Relaxed surfaces of HgMn6O13 (P-1)

Miller indices refer to the conventional cell with roughly a = 7.6 Å, b = 12.5 Å, c = 6.1 Å, alpha = 78.7°, beta = 61.1°, gamma = 77.5°. A slab's termination, or an adsorbate's site, needn't be the most stable one. Unless it was free, the lattice is the bulk crystal's, which may come from another functional.

A (001) slab with H2O added as an adsorbate (2 H, 4 Hg, 24 Mn and 53 O atoms, net moment 72 μB), relaxed in r2SCAN+U with the first 26 atoms held:
83
Lattice="7.6013 0 0 2.7391 12.1697 0 0 0 24.3623" pbc="T T F"
Hg 3.028 0.912 6.521
O 1.049 0.487 7.092
O 3.73 2.805 7.148
O 7.095 11.567 7.205
O 6.25 1.528 7.28
O 0.896 3.435 7.304
O 5.815 4.393 7.386
O 3.084 5.338 7.423
O 7.978 6.227 7.448
O 4.72 9.926 7.373
O 9.585 10.818 7.389
O 5.265 7.148 7.453
O 2.538 8.077 7.459
O 7.442 8.967 7.453
Mn 7.943 1.833 8.182
Mn 5.233 2.797 8.242
Mn 2.532 3.716 8.28
Mn 7.429 4.66 8.346
Mn 6.346 10.269 8.338
Mn 3.625 11.189 8.28
Mn 8.51 12.116 8.261
Mn 4.713 5.594 8.381
Mn 2 6.522 8.411
Mn 6.889 7.459 8.42
Mn 4.175 8.395 8.391
Mn 9.058 9.319 8.401
O 1.894 2.184 9.135
O 7.42 0.315 9.228
O 6.874 3.051 9.23
O 5.203 11.447 9.219
O 4.863 1.261 9.319
O 4.152 3.988 9.272
O 1.454 4.927 9.297
O 6.344 5.865 9.338
O 5.795 8.72 9.333
O 3.096 9.662 9.313
O 7.962 10.618 9.306
O 3.637 6.835 9.351
O 8.512 7.765 9.372
Hg 2.782 0.871 10.677
Hg 6.031 1.632 11.187
O 3.94 1.255 12.51
O 6.378 3.346 12.524
O 3.584 4.127 12.538
O 1.386 2.219 12.589
O 8.47 5.098 12.594
O 5.781 6.041 12.602
O 3.058 6.973 12.601
O 7.934 7.89 12.639
O 6.957 0.288 12.674
O 5.231 8.849 12.653
O 2.517 9.77 12.677
O 7.419 10.716 12.688
O 4.713 11.626 12.687
Mn 7.922 3.497 13.538
Mn 5.21 4.42 13.494
Mn 2.502 5.39 13.514
Mn 3.056 2.594 13.555
Mn 7.394 6.322 13.559
Mn 4.684 7.251 13.556
Mn 1.972 8.194 13.583
Mn 6.862 9.132 13.609
Mn 4.146 10.059 13.625
Mn 9.049 11.016 13.646
Mn 0.857 0.726 13.665
Mn 6.328 11.942 13.662
O 4.525 3.051 14.528
O 1.97 3.852 14.467
O 6.829 4.729 14.53
O 4.134 5.695 14.469
O 9.031 6.613 14.506
O 6.309 7.557 14.53
O 3.596 8.49 14.542
O 2.556 1.052 14.579
O 7.641 2.036 14.647
O 8.49 9.404 14.558
O 5.762 10.36 14.58
O 3.066 11.32 14.616
O 7.871 12.016 14.749
Hg 5.721 1.55 15.747
H 6.557 3.98 16.153
O 6.166 3.431 16.882
H 5.314 3.856 17.049

A (001) slab with NH3 added as an adsorbate (3 H, 4 Hg, 24 Mn, 1 N and 52 O atoms, net moment 72 μB), relaxed in r2SCAN+U with the first 26 atoms held:
84
Lattice="7.6013 0 0 2.7391 12.1697 0 0 0 24.3623" pbc="T T F"
Hg 3.028 0.912 6.521
O 1.049 0.487 7.092
O 3.73 2.805 7.148
O 7.095 11.567 7.205
O 6.25 1.528 7.28
O 0.896 3.435 7.304
O 5.815 4.393 7.386
O 3.084 5.338 7.423
O 7.978 6.227 7.448
O 4.72 9.926 7.373
O 9.585 10.818 7.389
O 5.265 7.148 7.453
O 2.538 8.077 7.459
O 7.442 8.967 7.453
Mn 7.943 1.833 8.182
Mn 5.233 2.797 8.242
Mn 2.532 3.716 8.28
Mn 7.429 4.66 8.346
Mn 6.346 10.269 8.338
Mn 3.625 11.189 8.28
Mn 8.51 12.116 8.261
Mn 4.713 5.594 8.381
Mn 2 6.522 8.411
Mn 6.889 7.459 8.42
Mn 4.175 8.395 8.391
Mn 9.058 9.319 8.401
O 1.893 2.185 9.135
O 7.42 0.316 9.228
O 6.874 3.051 9.231
O 5.204 11.447 9.219
O 4.868 1.262 9.322
O 4.152 3.987 9.272
O 1.454 4.927 9.297
O 6.344 5.864 9.338
O 5.794 8.72 9.333
O 3.096 9.662 9.313
O 7.962 10.618 9.306
O 3.637 6.835 9.351
O 8.512 7.764 9.372
Hg 2.798 0.878 10.672
Hg 6.061 1.642 11.19
O 3.981 1.266 12.5
O 6.43 3.369 12.512
O 3.635 4.144 12.544
O 1.439 2.235 12.583
O 8.526 5.118 12.6
O 5.83 6.061 12.61
O 3.11 6.989 12.617
O 7.017 0.29 12.656
O 7.989 7.908 12.653
O 5.284 8.862 12.666
O 2.57 9.781 12.686
O 7.471 10.73 12.694
O 4.769 11.634 12.687
Mn 7.97 3.507 13.534
Mn 5.264 4.429 13.499
Mn 2.554 5.402 13.525
Mn 3.112 2.609 13.554
Mn 7.445 6.333 13.565
Mn 4.737 7.263 13.571
Mn 2.024 8.209 13.599
Mn 6.915 9.147 13.62
Mn 4.2 10.073 13.634
Mn 9.104 11.032 13.643
Mn 0.905 0.745 13.657
Mn 6.375 11.959 13.659
O 4.591 3.047 14.517
O 2.02 3.86 14.474
O 6.882 4.743 14.524
O 4.187 5.704 14.481
O 9.082 6.625 14.52
O 6.363 7.572 14.544
O 2.604 1.068 14.578
O 7.672 2.042 14.626
O 3.649 8.507 14.558
O 8.543 9.425 14.57
O 5.815 10.381 14.59
O 3.116 11.341 14.618
O 7.926 12.053 14.739
Hg 5.739 1.507 15.822
H 6.542 3.911 16.22
N 6.282 3.241 16.963
H 5.516 3.637 17.497
H 7.084 3.104 17.568

A (001) slab with NH3 added as an adsorbate (3 H, 4 Hg, 24 Mn, 1 N and 52 O atoms, net moment 72 μB), relaxed in r2SCAN+U with the first 26 atoms held:
84
Lattice="7.6013 0 0 2.7391 12.1697 0 0 0 24.3623" pbc="T T F"
Hg 3.028 0.912 6.521
O 1.049 0.487 7.092
O 3.73 2.805 7.148
O 7.095 11.567 7.205
O 6.25 1.528 7.28
O 0.896 3.435 7.304
O 5.815 4.393 7.386
O 3.084 5.338 7.423
O 7.978 6.227 7.448
O 4.72 9.926 7.373
O 9.585 10.818 7.389
O 5.265 7.148 7.453
O 2.538 8.077 7.459
O 7.442 8.967 7.453
Mn 7.943 1.833 8.182
Mn 5.233 2.797 8.242
Mn 2.532 3.716 8.28
Mn 7.429 4.66 8.346
Mn 6.346 10.269 8.338
Mn 3.625 11.189 8.28
Mn 8.51 12.116 8.261
Mn 4.713 5.594 8.381
Mn 2 6.522 8.411
Mn 6.889 7.459 8.42
Mn 4.175 8.395 8.391
Mn 9.058 9.319 8.401
O 1.894 2.184 9.134
O 7.419 0.316 9.229
O 6.874 3.051 9.23
O 5.203 11.447 9.219
O 4.865 1.26 9.321
O 4.152 3.988 9.272
O 1.454 4.927 9.297
O 6.344 5.865 9.338
O 5.794 8.72 9.333
O 3.096 9.662 9.313
O 7.962 10.618 9.307
O 3.637 6.835 9.351
O 8.512 7.765 9.372
Hg 2.788 0.875 10.673
Hg 6.049 1.617 11.189
O 3.964 1.234 12.504
O 6.411 3.335 12.513
O 3.615 4.107 12.546
O 1.422 2.2 12.586
O 8.506 5.081 12.598
O 5.81 6.024 12.607
O 3.09 6.953 12.611
O 7.968 7.872 12.646
O 6.995 0.258 12.656
O 5.263 8.827 12.661
O 2.549 9.747 12.682
O 7.45 10.695 12.69
O 4.748 11.601 12.685
Mn 7.951 3.473 13.536
Mn 5.244 4.394 13.5
Mn 2.533 5.367 13.523
Mn 3.093 2.574 13.561
Mn 7.425 6.298 13.562
Mn 4.716 7.228 13.565
Mn 2.003 8.174 13.592
Mn 6.895 9.112 13.614
Mn 4.179 10.039 13.629
Mn 9.083 10.998 13.64
Mn 0.885 0.71 13.657
Mn 6.355 11.924 13.656
O 4.573 3.013 14.523
O 2.001 3.827 14.476
O 6.862 4.71 14.525
O 4.166 5.671 14.478
O 9.061 6.591 14.516
O 6.342 7.537 14.538
O 2.584 1.031 14.58
O 7.652 2.008 14.626
O 3.628 8.472 14.552
O 8.522 9.389 14.565
O 5.794 10.344 14.585
O 3.096 11.304 14.615
O 7.906 12.015 14.738
Hg 5.72 1.465 15.824
H 6.537 3.86 16.23
N 6.274 3.191 16.971
H 5.508 3.586 17.504
H 7.073 3.043 17.576

A (001) slab (4 Hg, 24 Mn and 52 O atoms, net moment 72 μB), relaxed in r2SCAN+U with the first 26 atoms held:
80
Lattice="7.6013 0 0 2.7391 12.1697 0 0 0 24.3623" pbc="T T F"
Hg 3.028 0.912 6.521
O 1.049 0.487 7.092
O 3.73 2.805 7.148
O 7.095 11.567 7.205
O 6.25 1.528 7.28
O 0.896 3.435 7.304
O 5.815 4.393 7.386
O 3.084 5.338 7.423
O 7.978 6.227 7.448
O 4.72 9.926 7.373
O 9.585 10.818 7.389
O 5.265 7.148 7.453
O 2.538 8.077 7.459
O 7.442 8.967 7.453
Mn 7.943 1.833 8.182
Mn 5.233 2.797 8.242
Mn 2.532 3.716 8.28
Mn 7.429 4.66 8.346
Mn 6.346 10.269 8.338
Mn 3.625 11.189 8.28
Mn 8.51 12.116 8.261
Mn 4.713 5.594 8.381
Mn 2 6.522 8.411
Mn 6.889 7.459 8.42
Mn 4.175 8.395 8.391
Mn 9.058 9.319 8.401
O 1.894 2.182 9.136
O 7.419 0.315 9.229
O 6.872 3.05 9.23
O 5.203 11.45 9.217
O 4.85 1.257 9.313
O 4.152 3.988 9.272
O 1.454 4.927 9.297
O 6.345 5.865 9.338
O 5.795 8.72 9.333
O 3.097 9.662 9.313
O 7.963 10.619 9.306
O 3.638 6.835 9.351
O 8.512 7.765 9.372
Hg 2.737 0.874 10.696
Hg 5.959 1.565 11.181
O 5.637 5.886 12.54
O 2.92 6.843 12.5
O 7.794 7.772 12.522
O 5.086 8.743 12.535
O 3.844 1.18 12.566
O 1.276 2.123 12.649
O 3.47 3.987 12.569
O 8.336 4.945 12.562
O 2.376 9.682 12.577
O 7.28 10.621 12.604
O 4.56 11.557 12.647
O 6.799 0.257 12.743
O 6.232 3.158 12.66
Mn 5.087 4.338 13.538
Mn 2.374 5.289 13.472
Mn 7.257 6.212 13.481
Mn 4.543 7.148 13.451
Mn 1.83 8.085 13.461
Mn 6.719 9.014 13.493
Mn 4.002 9.947 13.529
Mn 2.924 2.492 13.617
Mn 7.81 3.419 13.598
Mn 8.899 10.891 13.596
Mn 6.197 11.808 13.635
Mn 0.752 0.605 13.694
O 3.991 5.64 14.419
O 8.894 6.53 14.414
O 6.167 7.459 14.419
O 3.454 8.379 14.425
O 1.849 3.791 14.488
O 6.712 4.683 14.502
O 8.348 9.268 14.451
O 5.616 10.212 14.49
O 2.444 0.909 14.597
O 2.935 11.171 14.572
O 4.339 3.041 14.672
O 7.7 11.799 14.731
O 7.646 1.952 14.786
Hg 5.667 1.522 15.352
